Relaxed structures from a DFT study of interstitial F in amorphous In-Ga-Zn oxide (In:Ga:Zn = 3:1:2)

They can include metastable forms and reference structures, such as a clean host or a free molecule. Learned potentials proposed many of the starting structures, and made any amorphous part.

A periodic cell (FGa12In36O96Zn24, charge -1), relaxed in r2SCAN:
169
Lattice="12.8884 0 0 0 12.8884 0 0 0 12.8884" pbc="T T T"
In 10.516 2.059 0.009
In 1.334 5.607 0.045
O 3.368 5.822 0.015
In 9.189 5.163 0.096
In 0.533 12.334 0.088
Zn 3.501 1.242 0.155
O 9.803 10.38 0.212
O 9.072 0.347 0.324
O 10.614 7.011 0.431
In 6.495 3.035 0.536
O 12.797 9.892 0.474
O 4.36 2.942 0.553
O 8.606 2.849 0.707
O 4.818 10.447 1.129
O 1.956 1.031 1.225
O 0.478 7.208 1.262
O 8.003 7.603 1.444
Zn 11.255 10.754 1.398
Ga 5.678 12.246 1.442
In 0.347 2.431 1.545
Zn 6.551 6.066 1.539
O 5.116 7.441 1.502
In 6.46 9.159 1.497
O 0.342 4.553 1.56
O 7.37 11.362 1.631
In 1.487 9.024 1.701
Ga 8.415 1.376 1.935
O 12.391 12.392 1.885
O 6.548 1.111 1.953
O 9.768 5.181 2.107
In 11.719 6.075 2.106
O 2.209 10.952 2.13
O 11.169 2.23 2.154
O 6.117 4.264 2.266
Zn 4.234 3.712 2.442
O 3.139 5.198 2.943
Zn 2.926 1.012 2.952
O 4.612 12.44 2.98
O 9.235 0.272 3.184
O 2.929 8.398 3.249
In 4.005 10.372 3.2
O 10.538 10.815 3.165
Zn 11.141 0.45 3.253
In 8.918 6.942 3.275
O 1.217 2.553 3.433
O 8.281 2.705 3.427
In 8.499 11.096 3.44
In 4.375 6.745 3.543
O 6.018 9.683 3.46
In 0.762 11.7 3.505
In 10.211 3.653 3.64
O 6.712 6.598 3.607
O 10.957 7.443 3.578
O 0.232 9.632 3.597
O 4.192 2.266 3.803
In 1.281 4.668 3.755
In 5.789 0.866 4.049
O 11.989 4.853 3.972
In 7.014 4.225 4.23
O 8.729 9.019 4.213
O 2.237 0.025 4.449
O 8.915 5.191 4.585
In 11.04 9.411 4.573
O 12.435 0.175 4.716
O 1.155 6.55 4.843
O 7.396 12.258 4.806
Zn 8.529 1.26 4.863
In 6.769 8.42 4.901
In 1.56 8.732 4.949
O 5.184 4.691 5.086
Zn 11.994 6.483 5.104
O 10.188 2.163 5.253
O 3.599 10.252 5.275
In 0.982 1.812 5.356
Zn 3.853 3.354 5.549
O 4.828 7.461 5.504
O 6.725 2.004 5.554
O 1.995 3.926 5.687
O 12.139 8.278 5.999
O 1.119 10.642 6.169
O 10.786 10.848 6.23
In 2.962 11.992 6.233
Zn 8.822 5.751 6.432
O 7.482 7.169 6.44
Ga 6.694 11.581 6.406
O 5.177 12.681 6.359
O 6.537 9.777 6.542
Zn 4.182 8.942 6.581
O 12.545 2.878 6.711
In 2.101 5.963 6.65
F 10.718 6.022 6.692
In 12.506 12.078 6.675
In 5.719 5.851 6.791
Ga 10.834 2.229 6.939
O 7.393 4.509 6.9
O 2.242 8.123 6.872
O 1.454 0.56 6.968
Ga 5.688 1.505 7.027
O 3.998 2.154 7.135
Zn 9.675 11.837 7.39
Zn 11.007 8.012 7.469
O 3.85 5.452 7.599
O 11.091 0.527 7.675
O 7.821 12.192 7.725
In 0.953 9.413 7.928
O 9.691 3.089 8.088
O 0.62 5.503 8.051
In 7.305 8.447 8.093
Ga 0.425 3.689 8.16
Ga 7.897 3.476 8.284
O 9.395 7.99 8.431
O 3.163 11.871 8.382
O 6.574 2.172 8.545
O 4.609 9.057 8.456
In 2.723 1.169 8.623
O 12.79 11.162 8.647
O 6.233 6.675 8.846
O 12.326 8.393 8.948
O 2.022 3.204 9.078
Zn 3.215 4.77 9.307
Ga 3.747 10.418 9.332
Zn 4.458 7.339 9.375
O 9.989 11.577 9.394
Zn 12.758 6.48 9.531
O 12.208 3.123 9.559
Zn 8.022 11.412 9.553
O 10.94 5.815 9.729
O 7.415 9.628 9.697
In 11.457 0.349 9.793
O 0.889 0.734 9.829
O 2.05 9.691 9.777
O 8.112 4.312 9.912
O 2.874 6.569 9.994
Ga 9.829 7.197 10.022
In 11.392 10.182 9.97
O 4.318 1.145 10.114
Ga 5.571 2.494 10.116
In 10.28 3.827 10.059
Zn 1.214 11.664 10.176
O 4.912 4.219 10.416
In 6.719 5.76 10.722
O 10.051 1.622 10.767
In 0.775 2.499 10.911
Zn 2.081 8.069 10.893
O 4.715 10.737 10.857
Zn 5.429 12.606 11.042
O 10.619 8.601 11.071
Zn 6.124 9.351 11.054
O 12.191 11.776 11.211
O 8.561 6.806 11.31
O 7.443 12.198 11.258
Zn 8.282 1.095 11.409
O 0.512 6.886 11.364
O 5.377 7.531 11.381
O 6.649 2.084 11.528
O 2.176 11.89 11.875
Zn 3.785 4.165 12.043
O 1.85 3.735 12.069
O 10.676 4.041 12.121
In 12.166 8.112 12.508
O 7.335 9.668 12.527
O 12.586 1.565 12.559
Zn 3.535 10.756 12.598
O 7.046 5.078 12.726
In 9.057 8.438 12.678
O 2.801 8.715 12.682
Ga 4.167 7.435 12.797
O 4.825 12.839 12.837
Ga 8.321 11.458 12.851

A periodic cell (FGa12In36O96Zn24, charge -1), relaxed in HSE06:
169
Lattice="12.8884 0 0 0 12.8884 0 0 0 12.8884" pbc="T T T"
In 10.518 2.067 0.027
In 1.323 5.599 0.021
In 9.21 5.195 0.08
O 3.348 5.815 0.071
In 0.52 12.381 0.069
Zn 3.512 1.26 0.187
O 9.782 10.373 0.207
O 9.078 0.332 0.377
O 10.595 7.012 0.412
In 6.513 3.05 0.515
O 12.768 9.857 0.473
O 4.38 2.956 0.551
O 8.608 2.828 0.726
O 4.802 10.467 1.131
O 0.469 7.199 1.245
O 1.96 1.063 1.258
O 7.995 7.624 1.422
Zn 11.245 10.757 1.379
Ga 5.664 12.238 1.445
O 0.36 4.547 1.547
Zn 6.55 6.092 1.49
O 5.099 7.441 1.477
In 6.432 9.165 1.477
In 0.341 2.436 1.588
O 7.351 11.341 1.647
In 1.454 9.032 1.69
O 12.391 12.393 1.866
O 6.558 1.104 1.968
Ga 8.414 1.387 1.964
O 9.785 5.19 2.086
In 11.73 6.074 2.09
O 2.191 10.949 2.125
O 11.161 2.22 2.169
O 6.121 4.287 2.211
Zn 4.256 3.729 2.451
Zn 2.955 0.981 2.976
O 3.181 5.21 3.021
O 4.604 12.444 2.983
In 8.936 6.978 3.231
In 3.968 10.389 3.205
O 10.511 10.869 3.152
O 9.181 0.324 3.294
Zn 11.112 0.421 3.262
O 2.85 8.428 3.253
O 8.27 2.776 3.441
O 5.878 9.509 3.429
In 8.486 11.126 3.449
O 1.194 2.58 3.476
In 4.327 6.863 3.476
O 10.959 7.476 3.524
In 0.759 11.72 3.484
In 10.223 3.686 3.633
O 6.748 6.574 3.573
O 0.206 9.675 3.598
O 4.222 2.25 3.791
In 1.305 4.679 3.781
O 12.002 4.874 3.936
In 5.83 0.861 4.019
In 7.041 4.368 4.126
O 8.702 9.037 4.172
O 2.225 0.01 4.462
In 11.026 9.441 4.533
O 8.959 5.246 4.561
O 12.434 0.167 4.717
O 7.213 12.109 4.741
Zn 8.537 1.41 4.91
O 1.142 6.548 4.853
In 6.771 8.389 4.888
In 1.48 8.732 4.96
Zn 11.976 6.498 5.07
O 5.288 4.584 5.158
O 10.222 2.244 5.275
O 3.596 10.274 5.275
In 0.976 1.792 5.362
Zn 3.888 3.305 5.54
O 4.823 7.411 5.459
O 6.749 1.832 5.616
O 2.049 3.956 5.7
O 12.109 8.296 5.937
O 1.116 10.633 6.196
O 10.796 10.854 6.203
In 2.951 11.977 6.264
Zn 8.844 5.742 6.423
O 7.481 7.147 6.421
Ga 6.654 11.517 6.407
Zn 4.178 8.914 6.53
O 6.517 9.709 6.536
In 2.128 5.971 6.638
O 5.136 12.583 6.555
O 12.581 2.875 6.731
F 10.742 6.036 6.688
In 12.508 12.063 6.672
In 5.755 5.812 6.784
O 2.214 8.129 6.85
O 1.466 0.559 6.965
Ga 10.867 2.24 6.961
O 7.452 4.51 6.951
Ga 5.696 1.416 7.087
O 4.026 2.125 7.144
Zn 11.023 8.044 7.446
Zn 9.69 11.823 7.389
O 11.113 0.526 7.675
O 3.878 5.584 7.651
O 7.83 12.121 7.689
In 0.984 9.428 7.954
O 9.713 3.049 8.132
O 0.677 5.512 8.063
In 7.316 8.421 8.076
Ga 0.458 3.704 8.167
Ga 7.92 3.456 8.315
O 9.404 8.008 8.409
O 4.548 9.045 8.428
O 3.049 11.847 8.445
In 2.73 1.176 8.62
O 6.594 2.159 8.565
O 12.79 11.164 8.652
O 6.255 6.674 8.841
O 12.332 8.406 8.919
O 2.045 3.195 9.065
Zn 3.225 4.762 9.313
Zn 4.43 7.29 9.272
Ga 3.731 10.397 9.338
O 10.004 11.564 9.389
Zn 12.742 6.482 9.513
Zn 8.032 11.387 9.546
O 12.233 3.199 9.575
O 10.927 5.832 9.731
O 7.384 9.617 9.665
In 11.449 0.332 9.793
O 0.864 0.768 9.832
O 2.039 9.666 9.799
O 8.133 4.311 9.933
Ga 9.832 7.226 10.003
In 11.417 10.191 9.976
O 4.345 1.127 10.084
Ga 5.584 2.484 10.127
In 10.293 3.841 10.067
O 2.924 6.535 10.091
Zn 1.244 11.701 10.149
O 4.926 4.203 10.423
In 6.736 5.772 10.71
O 10.083 1.605 10.8
In 0.759 2.514 10.915
Zn 2.076 8.05 10.9
O 4.704 10.722 10.854
Zn 6.118 9.322 11.038
Zn 5.423 12.586 11.049
O 10.633 8.618 11.058
O 12.192 11.787 11.212
O 8.562 6.842 11.285
O 7.463 12.192 11.258
Zn 8.298 1.083 11.44
O 0.495 6.883 11.36
O 5.399 7.505 11.398
O 6.669 2.087 11.536
O 2.156 11.9 11.887
O 1.855 3.762 12.014
O 10.657 4.034 12.124
Zn 3.791 4.186 12.052
In 12.151 8.093 12.501
O 7.318 9.674 12.524
O 12.596 1.597 12.587
Zn 3.511 10.738 12.59
O 7.092 5.085 12.704
In 9.041 8.45 12.659
O 2.798 8.706 12.688
Ga 4.152 7.413 12.764
O 4.838 12.864 12.843
Ga 8.306 11.454 12.863
